Relaxed structures: MgSn2Br6

Films of MgSn2Br6 with (10-10) faces were cut to different thicknesses. Each has the bulk's composition, and bare surfaces. Indices refer to the conventional cell of the ordered crystal (P-31m). The in-plane lattice was held at the bulk's, and all atoms relaxed.

The (10-10) surface of MgSn2Br6 (P-31m), 6.2 Å film, relaxed in PBEsol (GPAW):
9
Lattice="7.1107 0 0 0 6.2927 0 0 0 17.1064" pbc="T T F"
Sn 0 3.146 6.548
Br 2.281 1.344 6.666
Br 4.83 4.948 6.666
Mg 3.555 0 8.553
Br 5.992 1.622 8.553
Br 1.118 4.671 8.553
Br 2.281 1.344 10.441
Br 4.83 4.948 10.441
Sn 0 3.146 10.558

The (10-10) surface of MgSn2Br6 (P-31m), 12.3 Å film, relaxed in PBEsol (GPAW):
18
Lattice="7.1107 0 0 0 6.2927 0 0 0 23.2661" pbc="T T F"
Br 2.354 1.454 6.64
Sn 0 3.146 6.626
Br 4.757 4.838 6.64
Mg 3.555 0 8.372
Br 5.955 1.541 8.537
Br 1.155 4.751 8.537
Br 2.398 1.393 10.47
Br 4.713 4.9 10.47
Sn 0 3.146 10.728
Sn 3.555 3.146 12.539
Br 5.953 1.393 12.796
Br 1.158 4.9 12.796
Br 2.4 1.541 14.73
Br 4.711 4.751 14.73
Mg 0 0 14.894
Br 5.909 1.454 16.626
Sn 3.555 3.146 16.64
Br 1.202 4.838 16.626

The (10-10) surface of MgSn2Br6 (P-31m), 18.5 Å film, relaxed in PBEsol (GPAW):
27
Lattice="7.1107 0 0 0 6.2927 0 0 0 29.4257" pbc="T T F"
Br 2.357 1.46 6.649
Sn 0 3.146 6.607
Br 4.754 4.833 6.649
Mg 3.555 0 8.389
Br 5.966 1.526 8.511
Br 1.144 4.767 8.511
Br 2.429 1.431 10.477
Br 4.681 4.861 10.477
Sn 0 3.146 10.678
Sn 3.555 3.146 12.625
Br 5.934 1.397 12.746
Br 1.176 4.896 12.746
Mg 0 0 14.713
Br 2.257 1.498 14.713
Br 4.854 4.794 14.713
Br 5.934 1.397 16.68
Br 1.176 4.896 16.68
Sn 3.555 3.146 16.801
Sn 0 3.146 18.747
Br 2.429 1.431 18.949
Br 4.681 4.861 18.949
Br 5.966 1.526 20.915
Br 1.144 4.767 20.915
Mg 3.555 0 21.037
Br 2.357 1.46 22.777
Sn 0 3.146 22.819
Br 4.754 4.833 22.777
